Relaxed point defects in Ac3AlO6 (Cmc21)

Each is one defect in a periodic cell, named by the atoms that it adds and removes. Nearby atoms may have rearranged, and its site needn't be the most stable one. Unless it was free, the lattice is the bulk crystal's, which may come from another functional.

Ac in place of one O atom (Ac19Al6O35, charge -1), loosely relaxed in r2SCAN:
60
Lattice="-4.8417 6.0892 -5.8015 -4.8417 -6.0892 -5.8015 -9.6834 0 5.8015" pbc="T T T"
O -10.005 0.646 -9.311
Ac -7.775 2.121 -8.896
Ac -7.792 -1.365 -8.683
O -15.904 -0.303 -7.309
O -12.911 -0.132 -7.159
O -6.257 -0.099 -7.225
O -9.759 2.414 -7.097
O -6.269 3.083 -6.95
O -8.216 -3.056 -6.792
O -9.583 -0.641 -6.5
Al -9.644 -2.335 -6.013
Ac -11.51 1.281 -5.756
Ac -6.716 -4.697 -5.681
Ac -7.824 1.119 -5.66
Ac -14.527 -1.218 -5.62
Ac -4.671 -1.317 -5.541
O -16.218 0.317 -4.397
O -9.861 -2.643 -4.299
O -4.824 3.512 -4.329
O -6.371 -0.056 -4.229
O -12.965 0.111 -4.231
O -13.117 -2.845 -3.975
O -8.202 3.009 -4.005
O -10.978 3.034 -3.907
O -9.614 0.603 -3.621
O -7.327 -3.628 -3.371
Al -14.551 -3.595 -3.25
Al -9.561 2.316 -3.102
Al -5.623 -3.684 -3.018
Ac -12.499 4.657 -3.039
Ac -11.464 -1.337 -2.894
Ac -6.675 4.741 -2.927
Ac -9.497 -4.809 -2.823
Ac -7.885 -1.302 -2.677
Ac -14.32 1.287 -2.651
Ac -4.848 1.306 -2.745
O -14.629 -3.429 -1.508
O -3.279 0.04 -1.374
O -9.521 2.6 -1.354
O -12.871 -0.132 -1.35
O -6.387 -0.033 -1.349
O -10.906 -3.21 -1.224
O -13.137 2.975 -1.125
O -6.134 2.992 -1.128
O -9.762 -0.702 -0.78
O -14.46 5.467 -0.812
O -8.188 -3.008 -0.71
Ac -12.705 -4.784 -0.631
Al -14.524 3.759 -0.282
Al -9.739 -2.377 -0.12
Ac -11.432 1.366 -0.091
Ac -4.771 -1.377 0.041
Ac -7.646 1.465 0.097
O -3.293 -0.102 1.422
O -6.264 0.046 1.461
O -12.887 0.34 1.512
O -9.778 -2.571 1.658
O -11.057 3.258 1.69
O -9.64 0.843 1.881
Ac -11.286 -0.789 2.963

Ac in place of one O atom (Ac19Al6O35, charge -3, atomic moments summing to 1 μB), loosely relaxed in r2SCAN:
60
Lattice="-4.8417 6.0892 -5.8015 -4.8417 -6.0892 -5.8015 -9.6834 0 5.8015" pbc="T T T"
O -9.904 0.977 -10.065
Ac -11.444 -1.18 -8.72
Ac -7.607 -1.515 -8.585
Ac -8.164 1.953 -8.469
O -15.912 -0.156 -7.201
O -12.978 -0.199 -7.164
O -6.309 -0.099 -7.126
O -8.44 -3.205 -6.971
O -6.237 2.983 -6.752
O -9.621 -0.668 -6.604
O -9.411 2.47 -6.317
Ac -6.734 -4.844 -6.082
Al -9.7 -2.349 -6.029
Ac -11.512 1.392 -5.868
Ac -14.476 -1.264 -5.61
Ac -4.767 -1.388 -5.524
Ac -7.686 1.223 -5.382
O -6.701 -2.813 -4.754
O -9.734 -2.58 -4.275
O -12.954 0.146 -4.264
O -16.161 0.171 -4.277
O -4.718 3.611 -4.275
O -6.232 -0.066 -4.103
O -13.053 -2.912 -3.964
O -10.982 3.118 -3.843
O -8.095 3.061 -3.667
O -9.565 0.649 -3.557
Al -6.055 -3.788 -3.34
Al -14.44 -3.72 -3.214
Al -9.597 2.365 -3.024
Ac -11.475 -1.285 -2.892
Ac -12.555 4.757 -2.916
Ac -9.512 -4.787 -2.778
Ac -7.782 -1.434 -2.794
Ac -14.451 1.347 -2.716
Ac -4.882 1.299 -2.69
O -14.538 -3.458 -1.483
O -3.426 -0.166 -1.457
O -12.967 -0.128 -1.388
O -6.457 -0.046 -1.319
O -9.687 2.6 -1.269
O -10.971 -3.193 -1.192
O -13.119 2.938 -1.084
O -6.285 3.041 -1.031
O -14.426 5.383 -0.961
O -8.273 -3.016 -0.882
O -9.834 -0.668 -0.785
Ac -12.661 -4.798 -0.265
Al -9.747 -2.344 -0.167
Al -14.476 3.75 -0.243
Ac -11.519 1.296 -0.045
Ac -7.777 1.383 0.033
Ac -4.858 -1.346 0.118
O -3.286 -0.019 1.393
O -12.945 0.249 1.533
O -6.331 0.168 1.547
O -9.512 -2.51 1.584
O -10.962 3.12 1.729
O -9.564 0.699 1.995
Ac -11.432 -1.163 2.854

Ac in place of one O atom (Ac19Al6O35, charge +2, atomic moments summing to 0.4 μB), loosely relaxed in r2SCAN:
60
Lattice="-4.8417 6.0892 -5.8015 -4.8417 -6.0892 -5.8015 -9.6834 0 5.8015" pbc="T T T"
O -9.59 0.843 -9.514
Ac -7.569 2.24 -8.834
Ac -7.781 -1.383 -8.723
O -16.049 -0.242 -7.288
O -6.324 0.017 -7.27
O -12.968 -0.174 -7.194
O -9.633 2.478 -7.16
O -8.263 -3.061 -6.888
O -6.303 3.096 -6.93
O -9.614 -0.632 -6.62
Al -9.666 -2.318 -6.057
Ac -11.546 1.301 -5.869
Ac -6.839 -4.627 -5.68
Ac -14.522 -1.256 -5.656
Ac -7.872 1.1 -5.59
O -9.716 -2.607 -4.319
O -12.926 0.091 -4.306
O -16.217 0.375 -4.335
O -4.808 3.537 -4.324
O -6.372 -0.11 -4.239
O -13.107 -2.861 -3.99
O -8.21 3.014 -3.953
O -10.995 2.978 -3.946
O -9.549 0.572 -3.605
O -7.198 -3.739 -3.225
Al -14.508 -3.573 -3.181
Al -5.475 -3.674 -3.051
Al -9.587 2.288 -3.087
Ac -12.494 4.616 -3.065
Ac -11.449 -1.358 -2.938
Ac -6.697 4.714 -2.936
Ac -9.542 -4.789 -2.78
Ac -14.235 1.285 -2.733
Ac -4.874 1.285 -2.746
Ac -7.891 -1.357 -2.645
O -14.634 -3.412 -1.431
O -12.856 -0.112 -1.398
O -3.266 0.026 -1.379
O -6.352 -0.097 -1.345
O -9.594 2.608 -1.344
O -11.052 -3.195 -1.17
O -13.149 2.955 -1.128
O -6.182 2.986 -1.114
O -14.473 5.45 -0.862
O -8.316 -3.071 -0.688
O -9.779 -0.69 -0.713
Ac -12.765 -4.886 -0.461
Al -14.529 3.746 -0.283
Al -9.844 -2.383 -0.111
Ac -11.453 1.365 -0.076
Ac -4.753 -1.364 0.103
Ac -14.411 -1.222 0.118
Ac -7.687 1.416 0.07
O -3.287 -0.062 1.447
O -6.28 0.054 1.488
O -12.922 0.234 1.5
O -9.967 -2.586 1.677
O -11.042 3.218 1.745
O -9.555 0.818 2.081
Ac -11.205 -0.729 2.956

Ac in place of one O atom (Ac19Al6O35, charge +4, atomic moments summing to 0.4 μB), loosely relaxed in r2SCAN:
60
Lattice="-4.8417 6.0892 -5.8015 -4.8417 -6.0892 -5.8015 -9.6834 0 5.8015" pbc="T T T"
O -9.681 0.553 -9.536
Ac -7.827 -1.398 -8.673
O -6.327 -0.246 -7.189
O -9.602 2.554 -7.206
O -13.156 0.122 -7.138
O -8.677 -3.108 -7.009
O -16.116 -0.035 -6.951
O -6.217 2.849 -6.785
O -9.687 -0.569 -6.661
O -11.561 -2.667 -6.54
Al -9.898 -2.218 -6.035
Ac -11.355 1.303 -5.858
Ac -7.094 -4.534 -5.819
Ac -7.808 1.221 -5.764
Ac -14.096 -1.715 -5.749
Ac -4.739 -1.447 -5.548
Ac -14.837 1.44 -5.478
O -9.599 -2.611 -4.326
O -6.337 -0.02 -4.315
O -13.072 0.214 -4.262
O -4.871 3.531 -4.193
O -3.397 -3.151 -4.054
O -11.036 3.034 -3.993
O -8.25 3.075 -3.961
O -6.196 -3.047 -3.944
O -13.041 -2.993 -3.809
O -9.654 0.604 -3.804
Al -9.642 2.275 -3.163
Al -4.79 -3.832 -3.147
Al -14.515 -3.731 -3.103
Ac -9.781 -4.742 -2.962
Ac -6.748 4.822 -2.955
Ac -7.741 -1.368 -2.904
Ac -11.466 -1.233 -2.908
Ac -4.877 1.246 -2.822
Ac -12.528 4.583 -2.812
Ac -14.41 1.25 -2.278
O -6.365 -0.067 -1.372
O -3.348 -0.097 -1.372
O -9.731 2.537 -1.413
O -14.716 -3.589 -1.34
O -12.887 -0.181 -1.283
O -10.892 -2.884 -1.043
O -9.582 -0.37 -0.883
O -13.143 2.888 -0.918
O -14.588 5.294 -0.861
O -8.201 -2.956 -0.848
Al -9.552 -1.954 -0.227
Ac -13.272 -5.072 -0.065
Al -14.562 3.669 -0.144
Ac -4.844 -1.392 0.13
Ac -7.799 1.212 0.062
Ac -11.471 1.281 0.148
O -9.654 -2.433 1.506
O -3.395 0.119 1.513
O -12.975 0.041 1.578
O -6.386 -0.024 1.573
O -10.963 3.228 1.798
O -9.682 0.689 2.068
Ac -11.574 -1.385 2.999

Ac in place of one O atom (Ac19Al6O35, charge -2, atomic moments summing to 0.5 μB), loosely relaxed in r2SCAN:
60
Lattice="-4.8417 6.0892 -5.8015 -4.8417 -6.0892 -5.8015 -9.6834 0 5.8015" pbc="T T T"
O -9.855 0.982 -9.933
Ac -11.473 -1.228 -8.725
Ac -7.653 -1.492 -8.604
Ac -8.024 2.068 -8.542
O -15.94 -0.213 -7.224
O -12.983 -0.202 -7.165
O -6.291 -0.117 -7.152
O -8.431 -3.196 -6.965
O -6.221 2.985 -6.859
O -9.625 -0.675 -6.604
O -9.386 2.434 -6.444
Ac -6.767 -4.798 -5.987
Al -9.701 -2.355 -6.028
Ac -11.501 1.369 -5.871
Ac -14.483 -1.259 -5.606
Ac -4.762 -1.376 -5.514
Ac -7.75 1.12 -5.438
O -6.679 -2.786 -4.719
O -9.726 -2.604 -4.276
O -12.942 0.134 -4.26
O -16.204 0.263 -4.273
O -4.749 3.607 -4.307
O -6.25 -0.053 -4.097
O -13.053 -2.897 -3.954
O -10.972 3.075 -3.866
O -8.102 3.035 -3.741
O -9.555 0.619 -3.554
Al -6.005 -3.729 -3.296
Al -14.454 -3.679 -3.204
Al -9.576 2.34 -3.038
Ac -12.54 4.695 -2.959
Ac -11.451 -1.303 -2.892
Ac -9.53 -4.806 -2.777
Ac -7.793 -1.43 -2.747
Ac -14.386 1.281 -2.679
Ac -4.91 1.323 -2.696
O -14.567 -3.456 -1.468
O -3.409 -0.151 -1.459
O -12.931 -0.134 -1.378
O -6.445 -0.055 -1.303
O -9.656 2.606 -1.286
O -10.98 -3.212 -1.182
O -13.116 2.936 -1.107
O -6.287 3.04 -1.038
O -14.434 5.394 -0.949
O -8.273 -3.009 -0.78
O -9.849 -0.683 -0.737
Ac -12.697 -4.838 -0.346
Al -14.489 3.741 -0.274
Al -9.785 -2.364 -0.125
Ac -11.499 1.327 -0.066
Ac -4.839 -1.381 0.107
Ac -7.763 1.386 0.056
O -3.3 -0.032 1.404
O -6.326 0.126 1.546
O -12.943 0.306 1.534
O -9.691 -2.562 1.648
O -10.967 3.162 1.723
O -9.557 0.735 2.003
Ac -11.374 -0.97 2.877
